Relaxed point defects in Cu3BS3 (Pnma)

Each is one defect in a periodic cell, named by the atoms that it adds and removes. Nearby atoms may have rearranged, and its site needn't be the most stable one. Unless it was free, the lattice is the bulk crystal's, which may come from another functional.

P in place of one S atom (B8Cu24PS23, charge -1), loosely relaxed in r2SCAN+rVV10:
56
Lattice="7.3832 0 6.1219 -7.3832 0 6.1219 0 -9.5894 6.1219" pbc="T T T"
Cu -0.785 -0.47 2.124
S -1.11 -4.017 4.416
S -1.177 -0.815 4.397
S 2.571 -3.998 4.774
S -4.839 -0.789 4.772
S 2.557 -0.803 4.761
S 0.597 -7.192 5.144
B -0.831 -2.404 5.285
Cu 1.356 -2.387 6.083
Cu -1.358 -7.195 6.163
B 0.835 -7.193 6.954
Cu -4.518 -4.32 7.037
Cu 2.877 -4.309 7.034
Cu -4.506 -0.481 7.035
Cu 2.87 -0.47 7.034
S -0.609 -2.394 7.1
S -2.56 -5.59 7.465
S 1.156 -8.795 7.827
S 1.155 -5.588 7.822
S -4.282 -2.402 8.199
S 3.102 -2.392 8.192
Cu -0.802 -0.444 8.248
B -2.883 -7.195 8.347
B 4.489 -7.19 8.349
Cu -0.795 -4.332 8.254
Cu 6.568 -4.337 8.268
Cu -5.045 -7.19 9.145
Cu -2.313 -2.386 9.199
Cu 5.055 -2.394 9.223
Cu 2.224 -7.195 9.362
B -4.495 -2.402 10.013
B 2.91 -2.383 10.013
Cu 0.761 -9.141 10.122
Cu -6.545 -5.278 10.103
Cu 0.782 -5.246 10.128
S -3.083 -7.195 10.158
S 4.293 -7.192 10.152
S -1.154 -3.987 10.524
S -1.14 -0.793 10.526
S 2.582 -3.989 10.881
P 0.664 -7.194 11.205
Cu -2.882 -9.104 11.339
Cu 4.502 -9.116 11.327
Cu -2.865 -5.288 11.337
Cu 4.511 -5.268 11.314
B -0.819 -2.392 11.406
Cu 1.354 -2.399 12.185
Cu -1.282 -7.194 12.269
B 0.84 -7.193 13.036
S -0.602 -2.409 13.22
S -2.568 -8.789 13.593
S 4.839 -8.796 13.589
S -2.573 -5.588 13.594
S 1.153 -8.792 13.978
S 1.141 -5.586 13.977
Cu 0.807 -9.104 16.219

P in place of one S atom (B8Cu24PS23, charge +1), relaxed in r2SCAN+rVV10:
56
Lattice="7.3832 0 6.1219 -7.3832 0 6.1219 0 -9.5894 6.1219" pbc="T T T"
Cu -0.739 -0.447 2.072
Cu 0.788 -5.212 4.027
S -1.147 -3.974 4.391
S -1.18 -0.823 4.364
S 2.586 -4.003 4.779
S -4.819 -0.79 4.772
S 2.537 -0.805 4.767
S 0.578 -7.191 5.127
B -0.807 -2.392 5.295
Cu -1.383 -7.196 6.135
Cu 1.382 -2.379 6.099
B 0.804 -7.196 6.932
Cu -4.511 -4.311 7.034
Cu 2.872 -4.321 7.048
Cu -4.522 -0.472 7.037
Cu 2.88 -0.466 7.038
S -0.587 -2.389 7.103
S -2.559 -5.592 7.461
S 1.18 -8.762 7.856
S 1.168 -5.623 7.85
Cu -0.764 -4.36 8.21
S -4.288 -2.397 8.201
S 3.113 -2.388 8.201
Cu -0.762 -0.418 8.241
B -2.848 -7.198 8.347
Cu -2.276 -2.377 9.111
Cu 5.149 -2.44 9.079
Cu -5.08 -7.2 9.255
Cu 2.023 -7.188 9.447
B -4.51 -2.401 10.009
B 2.871 -2.387 10.009
S 4.204 -7.189 10.123
Cu 0.679 -9.169 10.167
S -3.072 -7.194 10.154
Cu 0.718 -5.192 10.163
S -1.163 -3.991 10.498
S -1.17 -0.82 10.513
S 2.586 -3.992 10.88
Cu -2.871 -9.112 11.326
Cu 4.485 -9.106 11.303
P 0.596 -7.179 11.256
Cu -2.872 -5.279 11.326
Cu 4.52 -5.285 11.311
B -0.805 -2.401 11.405
Cu 1.364 -2.408 12.172
Cu -1.311 -7.198 12.313
B 0.851 -7.186 13.087
S -0.58 -2.417 13.215
S -2.553 -8.794 13.591
S 4.845 -8.797 13.577
S -2.555 -5.595 13.593
S 1.18 -8.779 13.995
S 1.185 -5.597 14.007
Cu -0.748 -4.382 14.359
B -2.807 -7.196 14.469
Cu 0.775 -9.16 16.253

P in place of one S atom (B8Cu24PS23, atomic moments summing to 0.8 μB), loosely relaxed in r2SCAN+rVV10:
56
Lattice="7.3832 0 6.1219 -7.3832 0 6.1219 0 -9.5894 6.1219" pbc="T T T"
Cu -0.771 -0.462 2.105
S -1.125 -3.998 4.402
S -1.178 -0.821 4.385
S 2.576 -4.004 4.776
S -4.827 -0.789 4.771
S 2.548 -0.805 4.762
S 0.595 -7.19 5.142
B -0.816 -2.402 5.291
Cu 1.371 -2.383 6.09
Cu -1.364 -7.194 6.153
B 0.823 -7.199 6.948
Cu -4.509 -4.309 7.033
Cu 2.877 -4.32 7.049
Cu -4.512 -0.472 7.039
Cu 2.879 -0.465 7.033
S -0.593 -2.388 7.101
S -2.556 -5.587 7.462
S 1.169 -5.611 7.846
S 1.171 -8.779 7.853
Cu -0.771 -4.346 8.223
S -4.286 -2.397 8.2
S 3.105 -2.386 8.196
Cu -0.784 -0.428 8.245
B -2.864 -7.194 8.343
Cu -2.291 -2.374 9.142
Cu -5.041 -7.197 9.179
Cu 5.1 -2.437 9.15
Cu 2.089 -7.193 9.438
B -4.5 -2.404 10.011
B 2.892 -2.384 10.01
S 4.239 -7.186 10.127
Cu -6.563 -5.259 10.115
Cu 0.706 -9.161 10.165
S -3.065 -7.192 10.154
Cu 0.736 -5.215 10.158
S -1.156 -3.984 10.504
S -1.155 -0.804 10.521
S 2.581 -3.988 10.88
P 0.623 -7.185 11.244
Cu -2.882 -9.112 11.326
Cu 4.495 -9.103 11.309
Cu -2.87 -5.276 11.322
Cu 4.516 -5.278 11.314
B -0.81 -2.393 11.408
Cu 1.36 -2.399 12.186
Cu -1.318 -7.204 12.266
B 0.846 -7.188 13.073
S -0.592 -2.413 13.219
S -2.558 -8.789 13.588
S 4.842 -8.795 13.577
S -2.557 -5.592 13.586
S 1.166 -8.789 13.985
S 1.169 -5.586 13.985
Cu -0.776 -4.366 14.37
B -2.819 -7.191 14.465
Cu 0.796 -9.123 16.236
